Relaxed structures from a DFT study of a Si vacancy near the interface of SiO2 on Si(001) (model 3)

They can include metastable forms and reference structures, such as a clean host or a free molecule. Learned potentials proposed many of the starting structures, and made any amorphous part.

A periodic cell (H6O69Si132, charge -4), relaxed in r2SCAN:
207
Lattice="10.8886 0 0 0 10.8886 0 0.5359 0.1607 30.0152" pbc="T T T"
O 2.984 8.17 0.106
O 8.358 2.793 0.366
Si 1.762 7.163 0.639
Si 1.443 1.205 0.736
Si 4.506 4.115 0.694
Si 4.108 9.245 0.68
Si 7.343 1.581 0.866
Si 9.514 3.784 1.046
Si 9.374 9.054 1.022
Si 7.859 7.24 1.316
Si 2.87 5.401 1.836
Si 5.73 8.127 2.031
Si 2.949 10.852 2.016
Si 5.767 2.801 2.14
Si 0.14 2.475 2.175
Si 0.24 7.998 2.188
Si 8.336 10.822 2.194
Si 8.821 5.473 2.608
Si 1.447 4.107 3.268
Si 4.241 6.756 3.306
Si 4.212 1.462 3.351
Si 1.513 9.545 3.368
Si 7.059 4.171 3.537
Si 6.817 9.607 3.513
Si 9.645 1.268 3.593
Si 10.704 5.533 4.276
Si 8.307 8.143 4.596
Si 2.794 2.798 4.706
Si 2.848 8.143 4.675
Si 5.457 0.087 4.794
Si 5.566 5.486 4.786
Si 0.148 10.806 4.846
Si 8.275 2.687 4.871
Si 1.297 6.795 5.868
Si 9.678 4.154 6.02
Si 1.467 1.393 6.1
Si 4.159 4.127 6.095
Si 6.928 6.922 6.078
Si 4.142 9.523 6.105
Si 9.536 9.488 6.093
Si 6.86 1.37 6.176
Si 10.976 2.767 7.431
Si 2.701 5.487 7.35
Si 8.264 5.471 7.39
Si 10.946 8.144 7.384
Si 5.508 2.773 7.474
Si 5.524 8.197 7.471
Si 2.795 10.899 7.454
Si 8.249 10.889 7.484
Si 4.156 1.385 8.8
Si 9.593 1.405 8.816
Si 1.449 4.101 8.796
Si 6.908 4.131 8.795
Si 4.098 6.837 8.774
Si 9.623 6.793 8.787
Si 1.403 9.519 8.771
Si 6.87 9.555 8.85
Si 2.819 2.747 10.149
Si 10.974 5.436 10.146
Si 5.512 5.476 10.118
Si 8.249 8.152 10.118
Si 10.95 10.887 10.137
Si 5.499 0.062 10.163
Si 8.232 2.761 10.179
Si 2.766 8.201 10.154
Si 1.458 1.36 11.478
Si 6.825 1.427 11.55
Si 4.198 4.101 11.51
Si 9.62 4.103 11.536
Si 1.447 6.784 11.512
Si 6.892 6.821 11.506
Si 9.572 9.509 11.485
Si 4.119 9.605 11.502
Si 11.002 2.712 12.806
Si 2.866 5.459 12.843
Si 10.903 8.107 12.798
Si 5.515 8.238 12.764
Si 8.167 10.854 12.772
Si 8.252 5.463 12.875
Si 2.787 10.936 12.903
Si 5.498 2.796 12.955
Si 9.56 1.31 14.034
Si 1.376 9.449 14.098
Si 1.529 4.047 14.164
Si 4.222 6.914 14.165
Si 6.819 9.539 14.212
Si 4.127 1.43 14.34
Si 6.921 4.163 14.314
Si 9.599 6.801 14.285
Si 10.814 10.74 15.332
Si 8.329 2.674 15.461
Si 11.057 5.394 15.497
Si 2.765 8.193 15.466
Si 5.712 5.77 15.585
Si 8.19 8.192 15.579
Si 5.519 10.918 15.618
Si 2.991 2.991 15.695
O 0.986 0.841 16.122
Si 10.048 3.669 16.701
Si 4.164 4.648 16.798
Si 1.737 6.564 16.804
Si 9.322 9.754 16.833
Si 7.211 1.159 16.856
Si 3.966 9.626 16.855
Si 0.754 2.036 17.179
O 2.274 2.621 17.2
Si 6.861 7.116 17.208
O 2.959 5.623 17.387
O 8.28 10.91 17.407
H 3.074 10.54 17.629
O 4.948 4.029 18.109
H 9.663 4.049 18.078
O 1.006 7.198 18.136
O 6.689 1.996 18.185
O 9.914 9 18.194
Si 5.346 8.512 18.342
O 11.155 1.316 18.563
Si 6.242 3.406 18.827
O 7.494 4.443 18.917
O 9.501 6.435 18.946
Si 10.555 7.675 18.875
Si 7.92 6.019 19.091
O 5.98 9.774 19.244
O 4.748 7.503 19.535
Si 10.869 1.242 20.128
O 5.768 3.118 20.347
O 11.005 8.11 20.384
O 9.28 1.163 20.507
O 4.645 0.753 20.74
O 7.686 6.288 20.718
Si 5.635 10.365 20.705
O 0.649 10.758 20.702
O 0.605 2.563 20.799
O 3.209 2.883 21.078
Si 4.557 7.644 21.132
Si 4.697 2.3 21.215
Si 10.897 9.407 21.329
O 1.593 4.922 21.436
O 7.004 10.869 21.393
O 3.037 7.225 21.508
Si 8.567 0.223 21.626
Si 1.752 3.305 21.638
O 4.899 9.18 21.55
O 9.32 9.678 21.621
O 5.51 6.675 22.008
Si 7.004 6.082 22.171
Si 2.323 6.043 22.344
O 5.226 2.457 22.745
O 6.945 4.526 22.654
O 0.769 9.137 22.725
O 8.755 0.917 23.069
O 1.508 2.841 23.168
O 3.443 5.228 23.18
O 1.297 6.67 23.415
O 7.743 6.903 23.368
Si 6.183 3.445 23.603
H 1.933 3.296 23.902
Si 0.662 8.065 23.924
O 10.017 7.784 24.272
O 7.212 2.523 24.442
Si 8.127 1.187 24.528
O 5.284 4.256 24.678
Si 3.912 5.101 24.715
Si 8.604 7.179 24.717
O 7.243 10.772 24.961
O 1.434 8.623 25.204
O 4.147 6.566 25.339
O 2.704 4.281 25.432
O 9.37 1.466 25.52
O 8.81 5.779 25.519
O 7.942 8.306 25.684
O 5.455 8.862 25.822
Si 6.93 9.543 25.991
H 2.818 10.581 25.977
O 0.816 2.642 26.296
Si 4.577 7.649 26.478
Si 2.121 9.384 26.462
Si 10.184 2.194 26.721
Si 2.086 3.544 26.753
O 9.39 3.585 27.035
Si 9.063 5.185 27.024
O 3.228 8.334 27.056
O 3.261 2.61 27.336
O 5.432 4.145 27.431
O 0.965 9.818 27.496
O 7.058 10.184 27.471
O 10.323 6.004 27.643
O 5.444 6.823 27.57
O 5.495 1.426 27.746
O 1.683 4.668 27.817
O 7.696 5.445 27.833
O 10.303 1.081 27.893
Si 4.708 2.81 28.045
Si 6.114 5.451 28.15
Si 6.285 0.243 28.561
Si 11.055 10.693 28.625
Si 0.626 5.56 28.683
O 1.461 6.791 29.292
O 10.036 9.718 29.407
O 5.251 10.188 29.356
O 7.336 1.002 29.503
O 4.568 3.107 29.616
O 1.23 0.378 29.666
O 5.864 5.356 29.736
O 10.817 4.629 29.77
H 2.518 2.447 29.914
H 8.262 6.769 29.978

A periodic cell (H6O69Si132), relaxed in r2SCAN:
207
Lattice="10.8886 0 0 0 10.8886 0 0.5359 0.1607 30.0152" pbc="T T T"
O 2.669 8.28 0.12
O 8.337 2.772 0.29
Si 1.351 7.35 0.509
Si 4.346 4.192 0.645
Si 9.438 8.943 0.611
Si 3.878 9.302 0.646
Si 7.312 1.555 0.748
Si 1.309 1.157 0.791
Si 9.509 3.808 0.842
Si 7.592 7.346 0.758
Si 2.716 5.537 1.854
Si 5.632 8.183 1.873
Si 5.673 2.767 2.049
Si 8.471 10.768 2.009
Si 8.558 5.625 2.056
Si 2.671 10.684 2.123
Si 0.108 2.612 2.172
Si 4.243 6.774 3.245
Si 4.177 1.322 3.324
Si 1.512 4.11 3.337
Si 6.915 9.565 3.332
Si 7.069 4.181 3.382
Si 9.677 1.245 3.498
Si 9.993 7.07 3.49
Si 1.214 9.183 3.487
Si 2.876 2.729 4.697
Si 8.329 2.717 4.749
Si 5.596 5.456 4.694
Si 2.884 8.082 4.714
Si 8.318 8.213 4.717
Si 5.575 10.913 4.717
Si 0.221 5.465 4.782
Si 0.137 10.784 4.836
Si 1.525 1.344 6.078
Si 6.939 1.375 6.097
Si 4.25 4.08 6.069
Si 9.699 4.08 6.091
Si 6.96 6.814 6.065
Si 4.214 9.519 6.054
Si 1.589 6.759 6.163
Si 9.622 9.513 6.185
Si 5.594 2.732 7.45
Si 8.319 5.437 7.429
Si 5.588 8.175 7.431
Si 2.871 10.874 7.44
Si 0.161 2.702 7.45
Si 2.922 5.405 7.506
Si 0.159 8.133 7.459
Si 8.283 10.91 7.498
Si 4.224 1.365 8.787
Si 9.671 1.371 8.843
Si 1.53 4.04 8.825
Si 6.967 4.086 8.813
Si 4.263 6.81 8.84
Si 9.688 6.772 8.805
Si 1.501 9.519 8.809
Si 6.916 9.537 8.828
Si 8.304 8.14 10.129
Si 2.894 2.701 10.189
Si 8.31 2.734 10.206
Si 5.628 5.446 10.19
Si 11.046 5.404 10.162
Si 2.865 8.175 10.182
Si 5.555 10.92 10.169
Si 11.039 10.874 10.182
Si 1.534 1.339 11.537
Si 4.263 4.08 11.544
Si 1.519 6.759 11.519
Si 9.639 9.491 11.493
Si 4.202 9.579 11.54
Si 6.892 1.392 11.55
Si 9.695 4.083 11.564
Si 6.986 6.805 11.551
Si 10.972 8.078 12.829
Si 5.595 8.214 12.827
Si 8.229 10.836 12.812
Si 11.076 2.7 12.877
Si 2.923 5.441 12.899
Si 8.342 5.448 12.94
Si 5.58 2.768 12.995
Si 2.862 10.912 12.968
Si 9.608 1.305 14.078
Si 1.436 9.423 14.136
Si 1.578 4.051 14.242
Si 4.292 6.884 14.213
Si 9.679 6.79 14.345
Si 6.902 9.522 14.263
Si 4.216 1.408 14.391
Si 6.982 4.153 14.358
Si 10.893 10.744 15.395
Si 8.391 2.669 15.544
Si 2.82 8.165 15.527
Si 11.116 5.387 15.606
Si 5.775 5.755 15.663
Si 8.275 8.194 15.655
Si 5.596 10.901 15.684
Si 3.061 2.969 15.773
O 1.078 0.883 16.093
Si 10.122 3.641 16.796
Si 7.277 1.148 16.94
Si 4.228 4.627 16.882
Si 1.8 6.559 16.909
Si 4.003 9.634 16.882
Si 9.415 9.757 16.922
Si 0.833 1.998 17.244
O 2.349 2.595 17.263
Si 6.915 7.136 17.264
O 3.024 5.605 17.444
O 8.357 10.905 17.455
H 3.094 10.567 17.605
O 6.762 1.998 18.237
O 5.023 4.008 18.161
H 9.719 4.017 18.164
O 1.083 7.207 18.22
O 10.002 8.996 18.253
Si 5.367 8.541 18.381
O 11.198 1.191 18.547
Si 6.322 3.406 18.899
O 7.563 4.459 18.922
O 9.563 6.435 18.958
Si 10.623 7.672 18.968
Si 7.984 6.029 19.136
O 5.968 9.826 19.236
O 4.742 7.522 19.519
Si 10.913 1.22 20.135
O 5.857 3.118 20.403
O 9.321 1.163 20.494
O 11.041 8.11 20.469
O 0.664 2.591 20.669
O 7.706 6.346 20.721
Si 5.632 10.402 20.72
O 4.653 0.796 20.769
O 0.692 10.761 20.756
O 3.256 2.975 20.998
Si 4.533 7.668 21.125
Si 4.713 2.348 21.237
O 1.57 4.957 21.407
Si 10.924 9.425 21.404
O 7.024 10.879 21.362
O 3.009 7.263 21.479
O 4.894 9.2 21.532
Si 8.582 0.239 21.616
Si 1.778 3.338 21.56
O 9.34 9.698 21.642
O 5.487 6.675 21.96
Si 6.99 6.129 22.166
Si 2.309 6.07 22.32
O 6.981 4.57 22.629
O 5.194 2.538 22.775
O 0.766 9.163 22.812
O 8.723 0.955 23.048
O 1.533 2.802 23.061
O 3.46 5.252 23.113
O 1.323 6.687 23.436
O 7.667 7.002 23.353
Si 6.199 3.518 23.594
H 1.998 3.202 23.803
Si 0.636 8.047 23.97
O 9.989 7.722 24.258
O 7.205 2.579 24.438
Si 8.065 1.21 24.492
O 5.343 4.388 24.66
Si 3.907 5.114 24.65
Si 8.535 7.236 24.7
O 7.143 10.822 24.924
O 2.756 4.159 25.291
O 3.994 6.563 25.346
O 1.312 8.589 25.316
O 9.298 1.418 25.513
O 8.637 5.821 25.499
O 7.935 8.396 25.673
O 5.415 8.816 25.667
H 2.834 10.576 25.708
Si 6.838 9.57 25.918
O 0.723 2.691 26.126
Si 4.517 7.674 26.405
Si 2.149 9.469 26.383
Si 10.122 2.245 26.618
Si 1.995 3.571 26.589
O 9.31 3.612 26.946
Si 8.897 5.183 26.965
O 3.247 8.45 27.042
O 3.043 2.636 27.385
O 5.194 4.2 27.42
O 6.818 10.188 27.427
O 1.565 4.829 27.494
O 5.382 6.874 27.528
O 1.157 10.087 27.501
O 10.098 6.03 27.671
O 5.328 1.497 27.778
O 7.537 5.329 27.813
O 10.311 1.224 27.868
Si 4.503 2.861 28.039
Si 5.964 5.471 28.098
Si 6.108 0.271 28.516
Si 0.526 5.555 28.491
Si 11.024 10.807 28.523
O 9.954 9.701 29.064
O 1.321 6.796 29.153
O 7.237 0.961 29.446
H 7.857 7.155 29.361
O 5.045 10.289 29.384
O 4.364 3.19 29.619
O 10.941 4.467 29.584
O 5.724 5.411 29.709
O 0.886 0.369 29.875
H 2.597 2.148 29.875

A periodic cell (H6O69Si132, charge +1, net moment 1 μB), relaxed in r2SCAN:
207
Lattice="10.8886 0 0 0 10.8886 0 0.5359 0.1607 30.0152" pbc="T T T"
O 8.322 2.678 0.213
O 2.74 8.236 0.186
Si 4.439 4.082 0.613
Si 1.8 6.981 0.55
Si 3.916 9.358 0.64
Si 1.277 1.299 0.713
Si 7.273 1.525 0.744
Si 7.319 7.305 0.713
Si 9.412 3.767 0.813
Si 9.026 8.965 0.868
Si 2.877 5.373 1.934
Si 8.305 5.53 1.915
Si 5.545 8.233 1.946
Si 2.823 0.068 1.975
Si 5.707 2.754 2.066
Si 8.338 10.843 2.132
Si 10.923 2.637 2.163
Si 9.749 7.028 3.049
Si 4.222 1.419 3.327
Si 1.445 4.113 3.332
Si 4.242 6.79 3.295
Si 7.007 4.176 3.381
Si 1.535 9.577 3.37
Si 6.821 9.598 3.405
Si 9.657 1.287 3.533
Si 0.124 5.615 4.582
Si 8.31 8.199 4.603
Si 2.851 2.774 4.689
Si 5.588 5.473 4.717
Si 2.879 8.171 4.666
Si 5.529 0.086 4.761
Si 8.311 2.768 4.756
Si 0.166 10.833 4.798
Si 9.7 4.183 6.014
Si 1.502 6.844 6.041
Si 6.971 6.852 6.037
Si 1.511 1.396 6.075
Si 6.925 1.427 6.103
Si 4.213 4.122 6.069
Si 9.628 9.508 6.082
Si 4.197 9.558 6.071
Si 0.143 2.785 7.403
Si 5.565 2.774 7.449
Si 2.853 5.485 7.424
Si 8.311 5.475 7.405
Si 5.595 8.211 7.412
Si 11.016 8.172 7.424
Si 2.843 10.913 7.438
Si 8.293 10.922 7.431
Si 4.205 1.398 8.781
Si 9.659 1.41 8.784
Si 1.512 4.105 8.789
Si 6.952 4.125 8.792
Si 4.229 6.848 8.789
Si 9.673 6.809 8.786
Si 1.471 9.551 8.787
Si 6.925 9.575 8.799
Si 5.551 0.061 10.146
Si 11.029 5.444 10.145
Si 8.293 8.175 10.114
Si 2.871 2.751 10.16
Si 8.292 2.756 10.171
Si 5.595 5.481 10.154
Si 2.847 8.208 10.154
Si 11.015 10.917 10.15
Si 1.515 1.376 11.507
Si 6.882 1.419 11.533
Si 4.249 4.112 11.524
Si 9.678 4.106 11.534
Si 1.507 6.793 11.502
Si 6.96 6.836 11.521
Si 9.627 9.528 11.477
Si 4.192 9.606 11.513
Si 10.963 8.111 12.814
Si 5.577 8.238 12.809
Si 8.213 10.861 12.802
Si 11.055 2.725 12.856
Si 2.909 5.47 12.883
Si 8.319 5.47 12.909
Si 2.848 10.942 12.938
Si 5.564 2.792 12.975
Si 9.595 1.327 14.068
Si 1.432 9.452 14.123
Si 1.563 4.071 14.22
Si 4.28 6.908 14.202
Si 6.969 4.174 14.338
Si 9.663 6.81 14.317
Si 6.887 9.538 14.251
Si 4.202 1.425 14.374
Si 10.88 10.761 15.386
Si 8.374 2.689 15.533
Si 2.813 8.191 15.52
Si 11.099 5.404 15.58
Si 5.761 5.769 15.648
Si 8.259 8.203 15.64
Si 5.578 10.913 15.672
Si 3.041 2.985 15.757
O 1.06 0.896 16.094
Si 10.109 3.66 16.78
Si 7.26 1.161 16.927
Si 4.212 4.64 16.866
Si 1.784 6.576 16.887
Si 4.005 9.641 16.897
Si 9.4 9.765 16.911
Si 0.815 2.014 17.243
O 2.33 2.616 17.247
Si 6.912 7.132 17.257
O 3.009 5.623 17.42
O 8.344 10.918 17.434
H 3.094 10.577 17.615
O 5.004 4.017 18.144
H 9.707 4.049 18.144
O 6.733 1.995 18.227
O 1.062 7.216 18.197
O 9.981 9 18.242
Si 5.379 8.535 18.392
O 11.183 1.212 18.551
Si 6.294 3.405 18.89
O 7.545 4.447 18.907
O 9.548 6.439 18.956
Si 10.607 7.677 18.956
Si 7.975 6.012 19.136
O 6.001 9.807 19.252
O 4.771 7.507 19.533
Si 10.901 1.219 20.14
O 5.82 3.124 20.394
O 9.312 1.155 20.51
O 11.037 8.109 20.455
O 4.658 0.773 20.745
O 0.647 2.586 20.688
O 7.709 6.288 20.732
Si 5.649 10.388 20.73
O 0.684 10.756 20.753
O 3.237 2.935 21.039
Si 4.561 7.651 21.141
Si 4.704 2.318 21.235
O 1.573 4.946 21.417
Si 10.921 9.417 21.4
O 7.024 10.882 21.401
O 3.037 7.238 21.489
O 4.914 9.185 21.546
Si 8.587 0.23 21.639
Si 1.761 3.324 21.583
O 9.339 9.684 21.651
O 5.513 6.665 21.993
Si 7.001 6.073 22.179
Si 2.326 6.051 22.325
O 6.96 4.519 22.657
O 5.209 2.469 22.771
O 0.767 9.146 22.808
O 8.762 0.933 23.08
O 1.489 2.809 23.09
O 3.463 5.209 23.121
O 7.721 6.91 23.371
O 1.36 6.681 23.454
Si 6.189 3.449 23.611
H 1.956 3.216 23.826
Si 0.662 8.039 23.973
O 10.025 7.695 24.297
Si 8.095 1.171 24.521
O 7.2 2.52 24.469
O 5.305 4.289 24.684
Si 3.899 5.071 24.656
Si 8.584 7.155 24.712
O 7.2 10.753 24.936
O 2.706 4.181 25.332
O 4.039 6.523 25.341
O 1.348 8.6 25.313
O 8.731 5.744 25.527
O 9.309 1.399 25.573
O 7.935 8.289 25.688
O 5.42 8.797 25.723
Si 6.881 9.5 25.918
H 2.803 10.578 25.948
O 0.745 2.642 26.294
Si 4.534 7.622 26.418
Si 2.13 9.39 26.48
Si 10.133 2.158 26.725
Si 2.034 3.545 26.654
Si 8.975 5.134 27.004
O 9.344 3.548 27.068
O 3.24 8.343 27.083
O 3.138 2.597 27.351
O 5.32 4.121 27.426
O 6.925 10.117 27.431
O 5.4 6.807 27.537
O 1.683 4.788 27.639
O 1.088 9.863 27.639
O 5.401 1.419 27.736
O 10.195 5.993 27.694
O 10.293 1.055 27.933
O 7.621 5.348 27.856
Si 4.594 2.789 28.008
Si 6.035 5.426 28.09
Si 6.153 0.184 28.477
Si 0.576 5.5 28.565
Si 11.022 10.67 28.658
H 7.568 7.366 29.279
O 5.069 10.172 29.289
O 1.333 6.73 29.363
O 10.02 9.561 29.355
O 7.218 0.858 29.489
O 4.434 3.082 29.603
O 10.926 4.415 29.617
H 2.33 2.371 29.704
O 5.763 5.349 29.702
O 0.941 0.317 29.945

A periodic cell (H6O69Si132, charge +1, net moment 1 μB), relaxed in r2SCAN:
207
Lattice="10.8886 0 0 0 10.8886 0 0.5359 0.1607 30.0152" pbc="T T T"
O 8.371 2.665 0.272
Si 1.24 1.242 0.649
Si 8.953 9.125 0.566
Si 7.187 1.634 0.711
Si 4.234 4.217 0.656
Si 7.42 7.309 0.688
Si 9.472 3.722 0.852
Si 4.374 9.694 0.893
Si 0.746 6.93 1.465
O 1.269 8.469 1.762
Si 8.315 5.453 1.916
Si 2.859 0.141 1.986
Si 5.621 2.847 2.012
Si 2.629 5.418 1.972
Si 5.613 8.06 1.988
Si 8.213 10.825 1.994
Si 0.08 2.557 2.186
Si 1.66 9.376 3.139
Si 9.882 6.615 3.177
Si 4.191 6.66 3.297
Si 9.633 1.15 3.434
Si 4.333 1.387 3.35
Si 1.532 3.928 3.422
Si 7.019 4.102 3.371
Si 6.916 9.478 3.396
Si 8.442 8.05 4.557
Si 0.182 10.635 4.606
Si 8.327 2.638 4.711
Si 0.166 5.302 4.735
Si 5.603 5.383 4.705
Si 2.903 8.075 4.66
Si 5.591 10.838 4.746
Si 2.916 2.617 4.755
Si 1.517 1.183 6.001
Si 1.528 6.718 6.043
Si 7.025 6.746 5.997
Si 9.696 9.397 6.039
Si 6.959 1.314 6.09
Si 4.261 4.021 6.088
Si 9.691 3.963 6.091
Si 4.223 9.45 6.06
Si 0.177 2.578 7.4
Si 2.89 5.38 7.431
Si 8.326 5.353 7.405
Si 0.161 8.06 7.416
Si 5.639 8.103 7.382
Si 2.86 10.787 7.428
Si 8.343 10.805 7.399
Si 5.606 2.665 7.451
Si 4.22 1.296 8.763
Si 9.691 1.266 8.8
Si 1.533 3.973 8.76
Si 6.977 4.02 8.804
Si 4.272 6.747 8.782
Si 9.693 6.701 8.771
Si 1.502 9.433 8.791
Si 6.959 9.472 8.773
Si 11.057 5.333 10.121
Si 8.319 8.077 10.102
Si 5.58 10.854 10.123
Si 2.899 2.653 10.153
Si 8.33 2.652 10.167
Si 5.624 5.384 10.16
Si 2.885 8.102 10.151
Si 11.05 10.796 10.165
Si 1.54 1.287 11.507
Si 6.904 1.329 11.521
Si 4.267 4.024 11.522
Si 9.704 4.018 11.53
Si 1.532 6.692 11.489
Si 6.985 6.752 11.522
Si 9.649 9.423 11.48
Si 4.221 9.52 11.504
Si 10.992 8.019 12.811
Si 5.603 8.162 12.811
Si 8.237 10.777 12.793
Si 11.085 2.648 12.854
Si 2.934 5.389 12.882
Si 8.349 5.392 12.907
Si 2.88 10.861 12.935
Si 5.593 2.716 12.967
Si 9.611 1.258 14.056
Si 1.452 9.377 14.119
Si 1.583 4.007 14.223
Si 4.296 6.839 14.206
Si 6.987 4.112 14.338
Si 9.684 6.74 14.322
Si 6.907 9.474 14.253
Si 4.228 1.361 14.367
Si 10.902 10.703 15.376
Si 8.397 2.627 15.523
Si 2.831 8.126 15.528
Si 11.125 5.349 15.589
Si 8.281 8.145 15.641
Si 3.074 2.932 15.747
Si 5.785 5.72 15.659
Si 5.606 10.864 15.674
O 1.076 0.845 16.083
Si 10.124 3.608 16.774
Si 7.285 1.119 16.938
Si 4.236 4.589 16.873
Si 1.801 6.523 16.915
Si 4.016 9.602 16.884
Si 9.421 9.717 16.901
Si 0.842 1.972 17.226
O 2.361 2.562 17.233
Si 6.922 7.107 17.273
O 3.028 5.564 17.434
O 8.366 10.868 17.433
H 3.097 10.543 17.583
O 5.033 3.966 18.148
H 9.703 3.994 18.133
O 6.782 1.971 18.239
O 1.08 7.159 18.233
O 10.01 8.958 18.229
Si 5.389 8.536 18.4
O 0.334 1.194 18.548
Si 6.328 3.377 18.906
O 7.565 4.436 18.939
O 9.56 6.414 18.99
Si 10.623 7.649 18.976
Si 7.983 6.004 19.166
O 5.992 9.826 19.25
O 4.776 7.521 19.547
Si 10.923 1.23 20.132
O 5.851 3.108 20.411
O 9.327 1.175 20.467
O 11.018 8.125 20.473
O 0.666 2.594 20.692
Si 5.652 10.416 20.73
O 4.653 0.795 20.77
O 7.699 6.317 20.754
O 0.695 10.769 20.754
O 3.249 2.97 21.029
Si 4.551 7.686 21.15
Si 4.708 2.342 21.252
O 1.579 4.974 21.389
Si 10.916 9.445 21.408
O 7.033 10.919 21.383
O 3.021 7.283 21.488
O 4.917 9.218 21.549
Si 8.592 0.294 21.624
Si 1.774 3.356 21.577
O 9.343 9.747 21.686
O 5.497 6.709 22.015
Si 6.986 6.125 22.204
Si 2.303 6.089 22.308
O 6.924 4.573 22.674
O 5.181 2.523 22.795
O 0.767 9.18 22.812
O 8.758 1.08 23.026
O 1.51 2.865 23.096
O 3.434 5.265 23.129
O 1.303 6.697 23.417
O 7.692 6.955 23.412
Si 6.141 3.524 23.635
H 1.908 3.331 23.835
Si 0.638 8.06 23.962
O 9.997 7.747 24.291
Si 8.122 1.31 24.484
O 7.175 2.62 24.487
O 5.251 4.367 24.705
Si 3.887 5.227 24.667
Si 8.556 7.245 24.747
O 7.255 10.866 24.872
O 4.098 6.717 25.248
O 1.338 8.59 25.305
O 2.663 4.498 25.447
O 9.346 1.585 25.516
O 8.694 5.884 25.637
O 7.929 8.423 25.685
O 5.426 8.954 25.705
H 2.727 10.664 25.782
Si 6.888 9.647 25.87
O 0.622 3.088 26.294
Si 4.529 7.779 26.386
Si 2.097 9.494 26.4
Si 10.091 2.395 26.697
Si 1.929 3.916 26.755
O 9.161 3.659 27.123
Si 8.856 5.253 27.117
O 3.244 8.518 27.054
O 2.947 2.849 27.427
O 6.895 10.332 27.354
O 5.188 4.232 27.464
O 5.323 6.935 27.533
O 1.057 10.007 27.537
O 5.159 1.499 27.746
O 1.623 5.167 27.773
O 10.381 1.289 27.86
O 7.469 5.439 27.914
O 10.029 6.072 27.92
Si 4.429 2.92 28.047
Si 5.888 5.541 28.134
Si 6.156 0.399 28.404
Si 10.961 10.815 28.527
Si 11.332 5.648 28.792
O 9.775 9.809 29.033
O 7.221 1.191 29.299
H 7.571 7.237 29.302
O 5.321 10.301 29.424
H 2.317 2.258 29.617
O 4.319 3.17 29.65
O 10.954 4.31 29.61
O 5.564 5.481 29.736
O 0.846 0.285 29.911
O 0.863 6.815 29.88
